Relaxed structures from a DFT study of In on Ge's site at the extrinsic stacking fault on (111) in Ge (Fd-3m)

They can include metastable forms, forms that only their symmetry keeps from distorting, and reference structures, such as a clean host or a free molecule. Many lattices were held, and may come from another functional. Learned potentials proposed many of the starting structures, and made any amorphous part.

A periodic cell with the fault and a point defect at one site (167 Ge and 1 In atoms, charge -1), relaxed in r2SCAN:
168
Lattice="12.0491 -6.9566 0 0 13.9131 0 0 0 22.9983" pbc="T T T"
Ge 10.037 -3.476 2.432
Ge 0.002 0 2.437
Ge 4.017 0.004 2.443
Ge 8.033 0 2.437
Ge 12.045 0.002 2.432
Ge 2.012 3.476 2.443
Ge 6.022 3.476 2.443
Ge 10.046 3.481 2.432
Ge 4.017 6.955 2.437
Ge 8.038 6.957 2.432
Ge 2.01 10.43 2.432
Ge 6.025 10.43 2.433
Ge 12.044 -4.633 3.249
Ge 6.025 -1.167 3.249
Ge 8.04 2.323 3.249
Ge 2.002 5.801 3.249
Ge 6.033 5.8 3.249
Ge 2.01 12.746 3.249
Ge 8.034 -4.638 3.256
Ge 10.041 -1.159 3.259
Ge 4.017 2.319 3.285
Ge 10.044 5.798 3.259
Ge 0.002 9.276 3.256
Ge 4.018 9.274 3.259
Ge 8.034 -4.639 5.714
Ge 12.041 -4.638 5.702
Ge 6.029 -1.167 5.701
Ge 10.044 -1.161 5.718
Ge 4.016 2.318 5.75
Ge 8.041 2.318 5.701
Ge 2.005 5.803 5.702
Ge 6.029 5.802 5.702
Ge 10.039 5.794 5.719
Ge 0.002 9.275 5.714
Ge 4.018 9.278 5.719
Ge 2.006 12.746 5.702
Ge 4.018 -2.314 6.539
Ge 8.036 -2.322 6.541
Ge 1.98 1.143 6.524
Ge 6.054 1.143 6.523
Ge 10.046 1.159 6.54
Ge 0.005 4.636 6.538
Ge 8.029 4.634 6.538
Ge 4.017 4.67 6.524
Ge 2.009 8.119 6.541
Ge 6.028 8.118 6.541
Ge 10.039 8.114 6.541
Ge 0 11.591 6.541
Ge 4.018 -2.303 9.024
Ge 8.053 -2.341 9.024
Ge 1.923 1.109 8.982
Ge 6.113 1.108 8.981
Ge 10.071 1.153 9.023
Ge 0.015 4.629 9.023
Ge 8.019 4.628 9.023
Ge 12.031 4.615 9.024
Ge 4.017 4.736 8.983
Ge 2.001 8.143 9.025
Ge 6.036 8.142 9.024
Ge 10.013 8.109 9.025
Ge 12.019 -4.66 9.825
Ge 8.033 -4.639 9.842
Ge 6.059 -1.176 9.825
Ge 10.052 -1.166 9.832
In 4.018 2.317 9.83
Ge 8.064 2.295 9.825
Ge 2.012 5.833 9.825
Ge 6.02 5.832 9.824
Ge 10.029 5.788 9.832
Ge 0 9.274 9.842
Ge 4.018 9.287 9.832
Ge 1.975 12.737 9.825
Ge 8.034 -4.639 12.297
Ge 2.015 -1.152 12.287
Ge 6.02 -1.152 12.287
Ge 10.045 -1.161 12.291
Ge 0.011 2.319 12.287
Ge 8.024 2.319 12.287
Ge 2.014 5.788 12.287
Ge 6.021 5.787 12.287
Ge 10.039 5.794 12.291
Ge 0.002 9.275 12.296
Ge 4.018 9.278 12.291
Ge 4.017 2.318 12.388
Ge 6.026 -3.472 13.111
Ge 10.048 -3.483 13.111
Ge 0 -0.001 13.11
Ge 8.033 -0.001 13.111
Ge 10.035 3.472 13.111
Ge 0.008 6.952 13.11
Ge 4.017 6.955 13.111
Ge 8.026 6.951 13.111
Ge 2.009 10.442 13.111
Ge 4.017 0 13.151
Ge 2.009 3.477 13.151
Ge 6.023 3.476 13.152
Ge 6.025 -3.479 15.593
Ge 10.041 -3.48 15.593
Ge 0 -0.001 15.593
Ge 4.016 -0.02 15.619
Ge 8.032 -0.001 15.594
Ge 1.991 3.487 15.619
Ge 6.04 3.487 15.62
Ge 10.04 3.477 15.593
Ge 0 6.956 15.593
Ge 4.016 6.955 15.594
Ge 8.032 6.955 15.593
Ge 2.008 10.434 15.593
Ge 8.033 -4.639 16.416
Ge 12.043 -4.641 16.431
Ge 6.031 -1.164 16.431
Ge 10.042 -1.16 16.417
Ge 4.016 2.318 16.413
Ge 8.039 2.315 16.431
Ge 2.008 5.803 16.431
Ge 6.026 5.803 16.431
Ge 10.041 5.796 16.417
Ge 0.001 9.275 16.415
Ge 4.017 9.275 16.417
Ge 2.003 12.749 16.431
Ge 12.045 -4.642 18.884
Ge 6.029 -1.162 18.885
Ge 10.042 -1.161 18.876
Ge 4.016 2.318 18.871
Ge 8.036 2.315 18.885
Ge 2.009 5.802 18.884
Ge 6.023 5.801 18.885
Ge 10.04 5.795 18.876
Ge 0 9.275 18.875
Ge 4.016 9.276 18.876
Ge 8.032 9.274 18.875
Ge 2.003 12.752 18.885
Ge 4.017 -2.318 19.699
Ge 8.036 -2.321 19.7
Ge 2.009 1.16 19.699
Ge 6.024 1.159 19.699
Ge 10.044 1.157 19.7
Ge 0.001 4.637 19.698
Ge 4.016 4.636 19.699
Ge 8.032 4.637 19.699
Ge 12.046 4.636 19.7
Ge 2.009 8.119 19.7
Ge 6.025 8.119 19.7
Ge 10.038 8.113 19.7
Ge 10.041 -5.798 22.155
Ge 4.017 -2.318 22.158
Ge 8.033 -2.32 22.156
Ge 2.009 1.16 22.157
Ge 6.024 1.159 22.158
Ge 10.041 1.159 22.156
Ge 0 4.637 22.157
Ge 4.016 4.636 22.157
Ge 8.032 4.637 22.157
Ge 2.009 8.116 22.156
Ge 6.025 8.116 22.156
Ge 0 11.594 22.156
Ge 10.04 -3.478 22.975
Ge 0.001 0 22.977
Ge 4.017 0.001 22.982
Ge 8.034 -0.001 22.977
Ge 2.01 3.478 22.981
Ge 6.024 3.477 22.982
Ge 10.043 3.479 22.975
Ge -0.001 6.957 22.975
Ge 4.017 6.957 22.977
Ge 8.035 6.957 22.975
Ge 2.009 10.433 22.975
Ge 6.025 10.433 22.976

A periodic cell with the fault and a point defect at one site (167 Ge and 1 In atoms, charge -1), relaxed in r2SCAN:
168
Lattice="12.0491 -6.9566 0 0 13.9131 0 0 0 22.9983" pbc="T T T"
Ge 6.022 -3.478 2.444
Ge 10.028 -3.472 2.415
Ge 0.002 -0.001 2.434
Ge 4.016 -0.001 2.434
Ge 8.03 0 2.444
Ge 2.009 3.475 2.434
Ge 6.039 3.484 2.415
Ge 10.045 3.479 2.444
Ge 0.002 6.951 2.444
Ge 4.016 6.95 2.444
Ge 8.038 6.956 2.444
Ge 2.009 10.418 2.415
Ge 12.03 -4.627 3.229
Ge 4.038 2.329 3.229
Ge 2.01 12.728 3.229
Ge 8.033 -4.636 3.259
Ge 6.021 -1.158 3.268
Ge 10.039 -1.162 3.259
Ge 8.035 2.321 3.259
Ge 2.009 5.79 3.268
Ge 6.03 5.795 3.258
Ge 10.047 5.798 3.268
Ge 0.004 9.271 3.259
Ge 4.015 9.271 3.259
Ge 8.038 -4.641 5.719
Ge 6.019 -1.159 5.729
Ge 10.044 -1.166 5.719
Ge 0 2.316 5.673
Ge 4.018 2.317 5.673
Ge 8.029 2.316 5.719
Ge 2.009 5.788 5.729
Ge 6.022 5.791 5.719
Ge 10.047 5.798 5.729
Ge 0.002 9.277 5.719
Ge 4.015 9.277 5.719
Ge 2.009 12.751 5.673
Ge 2.01 1.157 6.425
Ge 10.052 -5.791 6.546
Ge 8.032 -2.32 6.542
Ge 12.048 -2.334 6.546
Ge 6.017 1.166 6.546
Ge 10.042 1.157 6.538
Ge 4.021 4.623 6.546
Ge 8.036 4.637 6.542
Ge 2.009 8.111 6.542
Ge 6.026 8.114 6.538
Ge 0.013 11.596 6.546
Ge 4.006 11.596 6.546
Ge 10.01 -5.775 9.034
Ge 8.022 -2.315 9.025
Ge 12.013 -2.307 9.034
In 2.008 1.158 9.003
Ge 6.056 1.182 9.034
Ge 10.042 1.158 9.02
Ge 8.044 4.642 9.025
Ge 4.054 4.651 9.033
Ge 2.009 8.102 9.024
Ge 6.025 8.115 9.02
Ge 0.006 11.554 9.034
Ge 4.011 11.555 9.034
Ge 6.01 -1.153 9.831
Ge 10.02 -1.142 9.837
Ge 8.061 2.325 9.837
Ge 12.042 2.288 9.838
Ge 2.008 5.779 9.831
Ge 6.045 5.816 9.837
Ge 10.055 5.803 9.832
Ge 4.023 9.245 9.837
Ge 8.004 9.281 9.838
Ge 11.968 -4.594 9.87
Ge 4.097 2.364 9.869
Ge 2.007 12.659 9.87
Ge 8.031 -4.632 12.295
Ge 12.018 -4.619 12.303
Ge 6.022 -1.157 12.289
Ge 10.035 -1.159 12.295
Ge 4.05 2.338 12.303
Ge 8.037 2.325 12.295
Ge 2.009 5.793 12.289
Ge 6.032 5.797 12.295
Ge 10.046 5.8 12.29
Ge 0.004 9.27 12.295
Ge 4.014 9.27 12.295
Ge 2.009 12.717 12.303
Ge 10.026 -3.47 13.146
Ge 0.007 0.004 13.102
Ge 4.01 0.004 13.102
Ge 8.03 0.004 13.114
Ge 12.047 -0.005 13.113
Ge 2.008 3.47 13.102
Ge 6.04 3.487 13.146
Ge 10.046 3.478 13.114
Ge 4.019 6.952 13.114
Ge 8.036 6.961 13.114
Ge 2.008 10.418 13.146
Ge 6.019 10.435 13.113
Ge 6.02 -3.477 15.595
Ge 10.028 -3.47 15.617
Ge 0.001 0.002 15.584
Ge 4.015 0.002 15.584
Ge 8.03 0.004 15.595
Ge 12.047 -0.003 15.594
Ge 2.008 3.478 15.584
Ge 6.037 3.487 15.617
Ge 10.044 3.48 15.596
Ge 4.017 6.954 15.595
Ge 8.035 6.96 15.595
Ge 2.008 10.42 15.616
Ge 12.048 -4.635 16.414
Ge 2.009 -1.16 16.414
Ge 6.021 -1.156 16.414
Ge 10.038 -1.151 16.428
Ge 4.018 2.321 16.414
Ge 8.041 2.32 16.429
Ge 12.045 2.313 16.428
Ge 2.009 5.793 16.414
Ge 6.028 5.805 16.429
Ge 10.046 5.801 16.415
Ge 4.021 9.27 16.428
Ge 8.025 9.276 16.428
Ge 2.008 -1.158 18.872
Ge 6.021 -1.157 18.87
Ge 10.039 -1.154 18.884
Ge 0 2.319 18.873
Ge 4.016 2.319 18.873
Ge 8.037 2.319 18.884
Ge 12.046 2.316 18.884
Ge 2.008 5.794 18.87
Ge 6.026 5.803 18.884
Ge 10.044 5.8 18.871
Ge 4.019 9.272 18.884
Ge 8.027 9.276 18.884
Ge 10.041 -5.795 19.694
Ge 4.016 -2.318 19.694
Ge 8.027 -2.314 19.693
Ge 2.009 1.16 19.696
Ge 6.025 1.161 19.695
Ge 10.041 1.16 19.713
Ge 0 4.639 19.694
Ge 4.017 4.639 19.694
Ge 8.039 4.642 19.693
Ge 2.008 8.111 19.693
Ge 6.025 8.117 19.712
Ge 0.001 11.595 19.694
Ge 8.025 -2.314 22.149
Ge 8.042 4.642 22.149
Ge 2.009 8.106 22.149
Ge 10.041 -5.797 22.152
Ge 2.009 1.159 22.155
Ge 6.026 1.16 22.153
Ge 10.041 1.159 22.169
Ge -0.001 4.637 22.152
Ge 4.018 4.637 22.152
Ge 6.025 8.116 22.169
Ge 0.001 11.593 22.152
Ge 4.016 11.593 22.152
Ge 6.023 -3.476 22.983
Ge 10.032 -3.473 22.961
Ge 0 -0.001 22.975
Ge 4.019 -0.001 22.975
Ge 8.031 0.001 22.982
Ge 2.009 3.48 22.975
Ge 6.035 3.484 22.961
Ge 10.044 3.481 22.982
Ge 0.002 6.953 22.983
Ge 4.016 6.953 22.982
Ge 8.037 6.957 22.982
Ge 2.009 10.424 22.961

A periodic cell with the fault and a point defect at one site (167 Ge and 1 In atoms, charge -1), relaxed in r2SCAN:
168
Lattice="12.0491 -6.9566 0 0 13.9131 0 0 0 22.9983" pbc="T T T"
Ge 6.021 -3.476 2.442
Ge 10.027 -3.47 2.409
Ge 0.007 0.004 2.449
Ge 4.01 0.004 2.449
Ge 8.029 0.003 2.442
Ge 2.008 3.47 2.449
Ge 6.04 3.486 2.409
Ge 10.046 3.48 2.441
Ge 0 6.951 2.441
Ge 4.018 6.951 2.441
Ge 8.038 6.959 2.441
Ge 2.009 10.418 2.409
Ge 12.018 -4.619 3.245
Ge 4.049 2.337 3.245
Ge 2.009 12.717 3.245
Ge 8.031 -4.633 3.255
Ge 6.021 -1.157 3.264
Ge 10.036 -1.159 3.256
Ge 8.037 2.325 3.255
Ge 2.009 5.792 3.263
Ge 6.032 5.797 3.255
Ge 10.047 5.8 3.263
Ge 0.004 9.27 3.255
Ge 4.015 9.27 3.256
Ge 11.969 -4.592 5.683
Ge 6.011 -1.152 5.725
Ge 10.021 -1.14 5.718
Ge 8.061 2.326 5.717
Ge 12.042 2.291 5.716
Ge 4.098 2.366 5.683
Ge 2.009 5.781 5.725
Ge 6.046 5.817 5.717
Ge 10.054 5.805 5.725
Ge 4.023 9.247 5.717
Ge 8.005 9.282 5.717
Ge 2.007 12.659 5.683
Ge 10.011 -5.773 6.521
Ge 8.023 -2.313 6.531
Ge 12.015 -2.305 6.522
In 2.01 1.159 6.548
Ge 6.056 1.184 6.522
Ge 10.042 1.16 6.536
Ge 8.044 4.644 6.531
Ge 4.053 4.653 6.522
Ge 2.009 8.104 6.531
Ge 6.025 8.116 6.536
Ge 0.005 11.556 6.522
Ge 4.012 11.556 6.522
Ge 10.05 -5.789 9.009
Ge 8.031 -2.318 9.013
Ge 12.047 -2.33 9.009
Ge 6.016 1.167 9.009
Ge 10.042 1.159 9.018
Ge 4.02 4.626 9.01
Ge 8.035 4.638 9.013
Ge 2.009 8.114 9.013
Ge 6.025 8.116 9.018
Ge 0.012 11.598 9.01
Ge 4.005 11.598 9.009
Ge 2.008 1.16 9.126
Ge 8.037 -4.639 9.836
Ge 6.019 -1.157 9.827
Ge 10.043 -1.164 9.836
Ge 8.028 2.317 9.836
Ge 2.008 5.791 9.827
Ge 6.022 5.793 9.836
Ge 10.045 5.799 9.827
Ge 0.002 9.279 9.836
Ge 4.014 9.279 9.836
Ge 12.048 -4.638 9.878
Ge 2.007 -1.16 9.879
Ge 4.017 2.319 9.879
Ge 8.033 -4.634 12.292
Ge 12.031 -4.626 12.318
Ge 6.022 -1.157 12.286
Ge 10.039 -1.16 12.292
Ge 4.038 2.33 12.318
Ge 8.035 2.323 12.292
Ge 2.009 5.793 12.286
Ge 6.03 5.796 12.292
Ge 10.046 5.799 12.286
Ge 0.004 9.273 12.292
Ge 4.015 9.273 12.292
Ge 2.009 12.731 12.319
Ge 6.022 -3.478 13.111
Ge 10.029 -3.471 13.138
Ge 0.002 0.001 13.118
Ge 4.015 0.001 13.117
Ge 8.031 0.002 13.111
Ge 2.009 3.476 13.117
Ge 6.038 3.485 13.139
Ge 10.045 3.479 13.111
Ge -0.001 6.953 13.111
Ge 4.018 6.953 13.111
Ge 8.035 6.959 13.111
Ge 2.009 10.42 13.138
Ge 10.033 -3.475 15.612
Ge 4.017 -0.001 15.595
Ge 8.032 0 15.593
Ge 2.009 3.478 15.595
Ge 6.033 3.482 15.612
Ge 10.043 3.478 15.593
Ge 0 6.954 15.592
Ge 4.017 6.954 15.593
Ge 8.034 6.957 15.593
Ge 2.009 10.425 15.612
Ge 6.023 10.434 15.593
Ge 0 13.912 15.595
Ge 2.009 -1.161 16.421
Ge 6.025 -1.159 16.416
Ge 10.041 -1.155 16.425
Ge 0 2.319 16.42
Ge 4.018 2.319 16.42
Ge 8.039 2.317 16.425
Ge 12.046 2.315 16.425
Ge 2.009 5.795 16.416
Ge 6.027 5.802 16.425
Ge 10.043 5.797 16.416
Ge 4.021 9.271 16.425
Ge 8.029 9.274 16.425
Ge 2.008 -1.159 18.878
Ge 6.023 -1.159 18.871
Ge 10.041 -1.157 18.882
Ge 0.001 2.317 18.878
Ge 4.016 2.318 18.878
Ge 8.036 2.317 18.882
Ge 12.047 2.316 18.882
Ge 2.008 5.794 18.871
Ge 6.025 5.799 18.882
Ge 10.043 5.798 18.871
Ge 4.019 9.273 18.882
Ge 8.03 9.274 18.882
Ge 10.042 -5.798 19.697
Ge 4.018 -2.319 19.697
Ge 8.029 -2.316 19.691
Ge 2.009 1.159 19.703
Ge 6.025 1.158 19.697
Ge 10.042 1.159 19.708
Ge 0.002 4.637 19.697
Ge 4.016 4.637 19.697
Ge 8.038 4.64 19.691
Ge 2.009 8.11 19.691
Ge 6.025 8.115 19.708
Ge 0 11.595 19.697
Ge 8.023 -2.314 22.146
Ge 8.043 4.643 22.146
Ge 2.009 8.104 22.146
Ge 10.043 -5.797 22.155
Ge 4.015 -2.318 22.156
Ge 2.009 1.159 22.162
Ge 6.023 1.159 22.155
Ge 10.041 1.159 22.165
Ge 0.001 4.635 22.155
Ge 4.016 4.635 22.155
Ge 6.025 8.115 22.165
Ge 0.002 11.595 22.155
Ge 6.022 -3.476 22.98
Ge 10.029 -3.471 22.957
Ge 0.001 0 22.986
Ge 4.017 0 22.986
Ge 8.03 0.001 22.98
Ge 2.009 3.478 22.987
Ge 6.038 3.485 22.957
Ge 10.045 3.481 22.979
Ge 0.001 6.952 22.98
Ge 4.017 6.952 22.98
Ge 8.038 6.958 22.98
Ge 2.009 10.42 22.957

A periodic cell with the fault and a point defect at one site (167 Ge and 1 In atoms, charge -1), relaxed in r2SCAN:
168
Lattice="12.0491 -6.9566 0 0 13.9131 0 0 0 22.9983" pbc="T T T"
Ge 6.023 -3.472 2.442
Ge 10.048 -3.481 2.442
Ge 0.001 0 2.446
Ge 4.017 -0.001 2.4
Ge 8.033 0 2.445
Ge 2.008 3.478 2.4
Ge 6.025 3.478 2.401
Ge 10.034 3.476 2.442
Ge 0.006 6.951 2.442
Ge 4.017 6.956 2.445
Ge 8.027 6.951 2.442
Ge 2.009 10.442 2.442
Ge 4.017 2.319 3.152
Ge 8.033 -4.638 3.252
Ge 2.014 -1.152 3.264
Ge 6.02 -1.152 3.264
Ge 10.044 -1.161 3.262
Ge 0.01 2.32 3.265
Ge 8.024 2.32 3.265
Ge 2.013 5.788 3.264
Ge 6.022 5.789 3.265
Ge 10.04 5.796 3.262
Ge 0 9.275 3.252
Ge 4.017 9.278 3.261
Ge 12.019 -4.66 5.731
Ge 8.033 -4.639 5.711
Ge 6.058 -1.175 5.73
Ge 10.051 -1.166 5.724
In 4.017 2.318 5.714
Ge 8.063 2.296 5.731
Ge 2.012 5.832 5.73
Ge 6.021 5.834 5.731
Ge 10.03 5.79 5.724
Ge 0.001 9.274 5.711
Ge 4.017 9.287 5.723
Ge 1.974 12.738 5.73
Ge 4.017 -2.303 6.533
Ge 8.052 -2.342 6.531
Ge 10.071 1.155 6.532
Ge 0.015 4.629 6.533
Ge 8.019 4.629 6.533
Ge 12.031 4.615 6.532
Ge 2 8.142 6.531
Ge 6.036 8.144 6.532
Ge 10.013 8.11 6.531
Ge 1.925 1.11 6.571
Ge 6.11 1.11 6.572
Ge 4.017 4.735 6.571
Ge 4.017 -2.314 9.017
Ge 8.035 -2.322 9.015
Ge 1.98 1.143 9.029
Ge 6.054 1.143 9.029
Ge 10.045 1.159 9.016
Ge 0.005 4.635 9.017
Ge 8.029 4.635 9.017
Ge 12.047 4.635 9.015
Ge 4.017 4.67 9.03
Ge 2.007 8.119 9.015
Ge 6.027 8.119 9.015
Ge 10.038 8.116 9.015
Ge 8.032 -4.639 9.841
Ge 10.044 -1.162 9.836
Ge 4.016 2.318 9.802
Ge 10.037 5.795 9.836
Ge 0 9.275 9.842
Ge 4.016 9.278 9.836
Ge 12.042 -4.638 9.852
Ge 6.028 -1.167 9.853
Ge 8.04 2.319 9.853
Ge 2.004 5.803 9.853
Ge 6.028 5.803 9.852
Ge 2.004 12.746 9.852
Ge 8.034 -4.637 12.296
Ge 12.043 -4.632 12.301
Ge 6.025 -1.167 12.301
Ge 10.042 -1.158 12.292
Ge 4.018 2.32 12.264
Ge 8.041 2.325 12.301
Ge 2.002 5.801 12.301
Ge 6.034 5.802 12.301
Ge 10.043 5.798 12.291
Ge 0.001 9.276 12.296
Ge 4.018 9.275 12.291
Ge 2.01 12.746 12.301
Ge 10.037 -3.475 13.123
Ge 0.002 0.001 13.112
Ge 4.017 0.004 13.11
Ge 8.032 0.001 13.113
Ge 12.044 0.002 13.123
Ge 2.012 3.476 13.11
Ge 6.022 3.476 13.11
Ge 10.046 3.482 13.123
Ge 4.017 6.955 13.112
Ge 8.039 6.959 13.123
Ge 2.009 10.429 13.123
Ge 6.024 10.429 13.123
Ge 10.038 -3.476 15.601
Ge 0.002 0.001 15.59
Ge 4.017 0.002 15.591
Ge 8.031 0.001 15.59
Ge 12.046 0.002 15.601
Ge 2.009 3.478 15.591
Ge 6.024 3.478 15.591
Ge 10.044 3.481 15.601
Ge 4.016 6.955 15.59
Ge 8.036 6.958 15.6
Ge 2.009 10.431 15.6
Ge 6.024 10.431 15.601
Ge 8.034 -4.637 16.427
Ge 2.009 -1.159 16.416
Ge 6.025 -1.159 16.416
Ge 10.036 -1.156 16.419
Ge 0.001 2.32 16.417
Ge 4.017 2.32 16.42
Ge 8.033 2.32 16.417
Ge 2.009 5.798 16.417
Ge 6.025 5.798 16.416
Ge 10.047 5.801 16.419
Ge 0.001 9.276 16.427
Ge 4.017 9.27 16.419
Ge 8.033 -4.637 18.884
Ge 2.008 -1.16 18.874
Ge 6.024 -1.16 18.874
Ge 10.034 -1.155 18.873
Ge 0 2.32 18.874
Ge 4.017 2.319 18.878
Ge 8.033 2.32 18.874
Ge 2.008 5.797 18.874
Ge 6.025 5.797 18.874
Ge 10.048 5.802 18.873
Ge 0 9.275 18.884
Ge 4.017 9.267 18.873
Ge 10.044 -5.795 19.701
Ge 8.031 -2.317 19.701
Ge 12.041 -2.314 19.682
Ge 2.008 1.159 19.697
Ge 6.027 1.159 19.697
Ge 10.04 1.161 19.701
Ge 4.017 4.64 19.697
Ge 8.042 4.643 19.682
Ge 2.009 8.114 19.701
Ge 6.026 8.114 19.701
Ge 0.003 11.596 19.701
Ge 4.017 11.585 19.682
Ge 12.038 -2.312 22.134
Ge 8.045 4.645 22.134
Ge 4.016 11.58 22.134
Ge 10.043 -5.795 22.161
Ge 8.031 -2.318 22.161
Ge 2.01 1.16 22.155
Ge 6.024 1.16 22.155
Ge 10.039 1.161 22.161
Ge 4.017 4.636 22.155
Ge 2.008 8.113 22.161
Ge 6.025 8.113 22.16
Ge 0.002 11.595 22.161
Ge 10.042 -3.475 22.979
Ge 0.003 0.001 22.983
Ge 4.017 -0.024 22.953
Ge 8.032 0.001 22.983
Ge 12.047 -0.001 22.979
Ge 1.989 3.49 22.953
Ge 6.046 3.49 22.953
Ge 10.041 3.482 22.979
Ge 4.017 6.954 22.982
Ge 8.036 6.955 22.978
Ge 2.011 10.434 22.978
Ge 6.023 10.433 22.978

A periodic cell with the fault and a point defect at one site (167 Ge and 1 In atoms, charge -1), relaxed in r2SCAN:
168
Lattice="12.0491 -6.9566 0 0 13.9131 0 0 0 22.9983" pbc="T T T"
Ge 6.036 -3.484 2.443
In 0.002 0 2.437
Ge 8.033 0 2.44
Ge 6.015 3.472 2.444
Ge 0.001 6.968 2.443
Ge 4.017 6.957 2.439
Ge 10.045 -3.443 2.453
Ge 4.047 -0.021 2.453
Ge 2.006 3.513 2.454
Ge 10.01 3.464 2.453
Ge 8.004 6.935 2.453
Ge 2.041 10.42 2.453
Ge 8.046 -4.645 3.25
Ge 4.006 2.312 3.25
Ge 0.001 9.289 3.25
Ge 2.092 -1.207 3.289
Ge 6.052 -1.167 3.253
Ge 10.036 -1.133 3.252
Ge 8.015 2.3 3.252
Ge 0.001 2.412 3.289
Ge 2.017 5.823 3.252
Ge 5.999 5.79 3.252
Ge 9.962 5.751 3.289
Ge 4.037 9.257 3.252
Ge 8.036 -4.64 5.711
Ge 2.041 -1.178 5.727
Ge 6.028 -1.165 5.715
Ge 10.046 -1.155 5.714
Ge 4.014 2.315 5.711
Ge 8.029 2.319 5.714
Ge 0.001 2.356 5.727
Ge 2.006 5.8 5.715
Ge 6.023 5.791 5.714
Ge 10.009 5.778 5.726
Ge 0.001 9.279 5.711
Ge 4.023 9.275 5.714
Ge 10.048 -5.8 6.525
Ge 8.039 -2.319 6.534
Ge 2.003 1.156 6.526
Ge 6.025 1.156 6.534
Ge 10.041 1.163 6.534
Ge 4.014 4.637 6.534
Ge 2.012 8.119 6.534
Ge 6.028 8.111 6.534
Ge 0.001 11.601 6.526
Ge 4.034 -2.328 6.566
Ge 8.019 4.629 6.567
Ge 0.002 4.655 6.567
Ge 10.042 -5.797 9.007
Ge 4.029 -2.326 9.037
Ge 8.036 -2.319 9.015
Ge 2.01 1.159 9.008
Ge 6.026 1.158 9.015
Ge 10.042 1.161 9.015
Ge 4.016 4.636 9.015
Ge 8.023 4.631 9.037
Ge 0.001 4.651 9.037
Ge 2.01 8.117 9.015
Ge 6.027 8.114 9.015
Ge 0.002 11.594 9.008
Ge 8.035 -4.639 9.838
Ge 2.01 -1.161 9.836
Ge 6.032 -1.158 9.846
Ge 10.037 -1.155 9.846
Ge 0.001 2.319 9.835
Ge 4.016 2.317 9.838
Ge 8.033 2.312 9.847
Ge 2.014 5.801 9.846
Ge 6.019 5.798 9.846
Ge 10.041 5.796 9.835
Ge 0.001 9.277 9.838
Ge 4.019 9.268 9.846
Ge 8.033 -4.637 12.292
Ge 2.009 -1.159 12.29
Ge 6.03 -1.156 12.296
Ge 10.038 -1.158 12.297
Ge 0.002 2.318 12.289
Ge 4.02 2.32 12.292
Ge 8.036 2.314 12.297
Ge 2.015 5.798 12.296
Ge 6.023 5.8 12.296
Ge 10.044 5.798 12.289
Ge 0.002 9.274 12.292
Ge 4.017 9.271 12.296
Ge 6.023 -3.477 13.111
Ge 10.042 -3.479 13.114
Ge 0.001 0 13.117
Ge 4.018 -0.001 13.114
Ge 8.034 0 13.129
Ge 2.009 3.478 13.114
Ge 6.029 3.48 13.112
Ge 10.042 3.478 13.114
Ge 0.001 6.953 13.111
Ge 4.017 6.956 13.128
Ge 8.034 6.956 13.114
Ge 2.009 10.435 13.114
Ge 6.019 -3.475 15.589
Ge 10.04 -3.479 15.593
Ge 0 0 15.597
Ge 4.017 0.001 15.594
Ge 8.033 -0.001 15.605
Ge 2.009 3.478 15.593
Ge 6.031 3.481 15.589
Ge 10.041 3.477 15.593
Ge 0 6.949 15.589
Ge 4.016 6.956 15.605
Ge 8.032 6.957 15.593
Ge 2.008 10.433 15.593
Ge 8.025 -4.633 16.406
Ge 2.011 -1.161 16.419
Ge 6.024 -1.159 16.424
Ge 10.043 -1.162 16.423
Ge 0.001 2.321 16.419
Ge 4.025 2.324 16.407
Ge 8.035 2.32 16.423
Ge 2.008 5.795 16.423
Ge 6.027 5.797 16.423
Ge 10.04 5.796 16.419
Ge 0.001 9.266 16.406
Ge 4.016 9.277 16.423
Ge 8.02 -4.631 18.858
Ge 2.006 -1.159 18.876
Ge 6.022 -1.159 18.883
Ge 10.041 -1.162 18.882
Ge -0.001 2.317 18.876
Ge 4.027 2.326 18.858
Ge 8.034 2.32 18.882
Ge 12.048 2.305 18.858
Ge 2.007 5.795 18.882
Ge 6.026 5.798 18.882
Ge 10.041 5.797 18.876
Ge 4.014 9.277 18.882
Ge 10.021 -5.786 19.673
Ge 4.014 -2.317 19.704
Ge 8.031 -2.32 19.699
Ge 2.027 1.171 19.674
Ge 6.025 1.162 19.699
Ge 10.042 1.158 19.7
Ge 0 4.635 19.704
Ge 4.018 4.637 19.7
Ge 8.035 4.639 19.704
Ge 2.006 8.115 19.699
Ge 6.024 8.118 19.699
Ge 0 11.572 19.673
Ge 10.039 -5.797 22.12
Ge 2.008 1.159 22.12
Ge 0 11.593 22.12
Ge 4.014 -2.318 22.165
Ge 8.038 -2.323 22.161
Ge 6.019 1.156 22.161
Ge 10.042 1.165 22.161
Ge 0 4.636 22.165
Ge 4.011 4.633 22.161
Ge 8.034 4.638 22.164
Ge 2.008 8.122 22.16
Ge 6.03 8.113 22.161
Ge 0 0.001 22.873
Ge 6.026 -3.479 22.979
Ge 10.044 -3.486 22.985
Ge 4.008 0.002 22.984
Ge 8.033 0 22.976
Ge 2.006 3.47 22.985
Ge 6.024 3.477 22.98
Ge 10.047 3.485 22.985
Ge 0.001 6.958 22.98
Ge 4.017 6.956 22.976
Ge 8.041 6.958 22.984
Ge 2.002 10.441 22.984
